Relaxed structures: R-3m KTbS2(10-14) on Pnma CsPbBr3(010)

2 cells of KTbS2(10-14) on 1 of CsPbBr3(010), with [1-210] along [001]; the film is strained by −1.7% and −2.5% in the plane and +1.0% along its normal. The learned potential PET-MAD placed the film on the substrate, for up to three pairs of terminations. DFT then relaxed up to 6 Å on each side of the interface, with the rest of the substrate held and the rest of the film rigid, and the same atoms of each slab alone.

The interface (24 Br, 8 Cs, 14 K, 8 Pb, 28 S and 14 Tb atoms), relaxed in r2SCAN+rVV10:
96
Lattice="7.9385 0 0 0 8.429 0 0 0 56" pbc="T T F"
Br 0.334 0.029 7.127
Br 3.622 4.257 7.132
Cs 7.91 3.66 7.414
Cs 4.011 7.874 7.414
Br 5.485 1.664 9.733
Br 6.424 5.88 9.736
Pb 3.96 4.213 10.055
Pb 0.011 8.424 10.051
Br 1.503 2.573 10.524
Br 2.468 6.785 10.523
Cs 3.791 0.582 13.086
Br 4.482 4.184 13.086
Cs 0.179 4.796 13.086
Br 7.426 8.398 13.086
Br 1.507 2.561 15.617
Br 2.463 6.776 15.617
Pb 0 0 16.025
Pb 3.969 4.215 16.025
Br 5.476 1.653 16.433
Br 6.432 5.868 16.433
Br 0.513 0.031 18.964
Cs 7.76 3.633 18.964
Br 3.457 4.245 18.964
Cs 4.148 7.847 18.964
Br 5.476 1.653 21.495
Br 6.432 5.868 21.495
Pb 0 0 21.903
Pb 3.969 4.215 21.903
Br 1.507 2.561 22.312
Br 2.463 6.776 22.312
Br 7.47 0.043 24.794
Cs 3.809 0.55 24.83
Cs 0.186 4.759 24.841
Br 4.256 4.194 24.934
Br 2.362 6.849 27.404
Pb 7.859 0.087 27.883
Br 1.577 2.62 27.946
Pb 3.974 4.427 27.92
Br 6.518 5.888 27.86
Br 5.534 1.933 27.953
S 7.726 0.238 30.653
K 1.715 6.286 30.667
S 3.692 0.274 30.832
Tb 5.681 2.037 30.945
Tb 1.768 2.099 30.93
K 5.72 6.356 30.909
S 3.755 4.005 30.952
S 7.667 3.926 31.106
S 1.754 2.126 33.655
S 5.698 2.104 33.668
Tb 3.728 4.002 33.849
Tb 7.695 3.984 33.813
K 7.713 8.184 33.84
K 3.71 8.193 33.87
S 1.746 5.847 34.009
S 5.707 5.855 34.034
S 3.727 3.956 36.607
S 7.696 3.956 36.607
K 1.742 1.6 36.801
K 5.711 1.6 36.801
Tb 1.741 5.814 36.801
Tb 5.71 5.814 36.801
S 3.725 7.674 36.998
S 7.694 7.674 36.998
S 1.742 5.797 39.581
S 5.711 5.797 39.581
K 3.726 3.44 39.775
K 7.695 3.44 39.775
Tb 3.726 7.655 39.775
Tb 7.695 7.655 39.775
S 1.74 1.085 39.972
S 5.71 1.085 39.972
S 3.727 7.637 42.555
S 7.696 7.637 42.555
Tb 1.741 1.066 42.749
Tb 5.71 1.066 42.749
K 1.742 5.281 42.749
K 5.711 5.281 42.749
S 3.725 2.926 42.946
S 7.694 2.926 42.946
S 1.742 1.042 45.528
S 5.712 1.042 45.528
Tb 3.726 2.877 45.723
Tb 7.695 2.877 45.723
K 3.728 7.153 45.729
K 7.698 7.153 45.729
S 1.741 4.781 45.81
S 5.71 4.781 45.81
S 3.728 2.969 48.48
S 7.698 2.969 48.48
Tb 1.741 4.876 48.46
Tb 5.71 4.876 48.46
K 1.746 0.576 48.877
K 5.716 0.576 48.877
S 3.727 6.606 48.866
S 7.697 6.606 48.866

The strained slab of R-3m KTbS2(10-14) alone (14 K, 28 S and 14 Tb atoms), relaxed in r2SCAN+rVV10:
56
Lattice="7.9385 0 0 0 8.429 0 0 0 32" pbc="T T F"
S 3.725 0.259 6.901
S 7.695 0.26 6.897
K 1.744 6.291 6.882
K 5.711 6.293 6.891
Tb 1.741 2.002 7.312
Tb 5.71 2.002 7.312
S 3.726 3.911 7.288
S 7.695 3.911 7.288
S 1.74 2.084 9.956
S 5.71 2.084 9.956
Tb 3.725 3.998 10.055
Tb 7.694 3.998 10.054
K 3.726 8.148 10.055
K 7.694 8.148 10.051
S 1.741 5.837 10.241
S 5.71 5.837 10.241
S 3.725 3.945 12.837
S 7.695 3.945 12.837
K 1.74 1.588 13.031
K 5.71 1.588 13.031
Tb 1.74 5.803 13.031
Tb 5.709 5.803 13.031
S 3.724 7.662 13.228
S 7.693 7.662 13.228
S 1.741 5.785 15.811
S 5.71 5.785 15.811
K 3.725 3.429 16.005
K 7.694 3.429 16.005
Tb 3.725 7.643 16.005
Tb 7.694 7.643 16.005
S 1.739 1.073 16.202
S 5.709 1.073 16.202
S 3.725 7.625 18.785
S 7.695 7.625 18.785
Tb 1.74 1.054 18.979
Tb 5.709 1.054 18.979
K 1.74 5.269 18.979
K 5.71 5.269 18.979
S 3.724 2.914 19.176
S 7.693 2.914 19.176
S 1.741 1.03 21.758
S 5.71 1.03 21.758
Tb 3.725 2.866 21.953
Tb 7.694 2.866 21.953
S 1.74 4.769 22.04
S 5.709 4.769 22.04
K 3.727 7.141 21.959
K 7.696 7.141 21.959
S 3.727 2.957 24.71
S 7.696 2.957 24.71
Tb 1.74 4.864 24.69
Tb 5.709 4.864 24.69
K 1.745 0.564 25.107
K 5.715 0.564 25.107
S 3.726 6.594 25.096
S 7.696 6.594 25.096

The interface (24 Br, 8 Cs, 14 K, 8 Pb, 28 S and 14 Tb atoms), relaxed in r2SCAN+rVV10:
96
Lattice="7.9385 0 0 0 8.429 0 0 0 56" pbc="T T F"
Br 1.505 2.503 7.037
Br 2.477 6.724 7.037
Pb 3.928 4.142 7.259
Pb 0.044 8.354 7.259
Br 5.606 1.722 7.818
Br 6.309 5.936 7.825
Br 0.515 0.004 10.085
Cs 7.768 3.653 10.136
Br 3.457 4.221 10.089
Cs 4.153 7.87 10.135
Br 5.476 1.653 12.682
Br 6.432 5.868 12.682
Pb 0 0 13.09
Pb 3.969 4.215 13.09
Br 1.507 2.561 13.498
Br 2.463 6.776 13.498
Cs 3.791 0.582 16.029
Br 4.482 4.184 16.029
Cs 0.179 4.796 16.029
Br 7.426 8.398 16.029
Br 1.507 2.561 18.56
Br 2.463 6.776 18.56
Pb 0 0 18.968
Pb 3.969 4.215 18.968
Br 5.476 1.653 19.377
Br 6.432 5.868 19.377
Br 0.513 0.031 21.908
Cs 7.76 3.633 21.908
Br 3.457 4.245 21.908
Cs 4.148 7.847 21.908
Br 5.446 1.732 24.426
Br 6.371 5.844 24.4
Pb 3.887 4.268 24.891
Pb 7.848 8.415 24.884
Br 1.454 2.562 25.207
Br 2.412 6.809 25.226
Cs 3.778 0.788 27.552
Cs 7.858 4.693 27.595
Br 7.322 8.213 27.698
Br 4.14 4.35 27.978
S 2.118 1.775 30.654
S 6.044 1.786 30.732
K 0.109 7.837 30.801
K 4.119 7.749 30.943
Tb 4.089 3.601 30.958
S 2.026 5.432 31.152
S 6.152 5.422 31.162
Tb 0.117 3.463 31.269
S 4.078 3.601 33.715
K 2.129 1.216 33.894
K 6.039 1.226 33.915
S 0.12 3.552 33.877
Tb 2.106 5.481 33.921
Tb 6.062 5.474 33.927
S 0.112 7.335 34.114
S 4.087 7.326 34.108
S 2.099 5.438 36.705
S 6.069 5.438 36.705
K 0.114 3.082 36.898
K 4.083 3.082 36.898
Tb 0.114 7.296 36.898
Tb 4.083 7.296 36.898
S 2.098 0.727 37.095
S 6.067 0.727 37.095
S 0.115 7.278 39.679
S 4.084 7.278 39.679
Tb 2.099 0.707 39.872
Tb 6.068 0.707 39.872
K 2.099 4.922 39.872
K 6.068 4.922 39.872
S 0.113 2.567 40.069
S 4.082 2.567 40.069
S 2.099 0.69 42.653
S 6.069 0.69 42.653
Tb 0.114 2.548 42.847
Tb 4.083 2.548 42.847
K 0.114 6.762 42.847
K 4.083 6.762 42.847
S 2.098 4.407 43.043
S 6.067 4.407 43.043
S 0.115 2.523 45.626
S 4.084 2.523 45.626
K 2.101 0.206 45.826
K 6.07 0.206 45.826
Tb 2.099 4.359 45.821
Tb 6.068 4.359 45.821
S 0.114 6.263 45.907
S 4.083 6.263 45.907
S 2.101 4.45 48.577
S 6.07 4.45 48.577
Tb 0.114 6.358 48.558
Tb 4.083 6.358 48.558
K 0.119 2.057 48.975
K 4.088 2.057 48.975
S 2.1 8.087 48.964
S 6.069 8.087 48.964
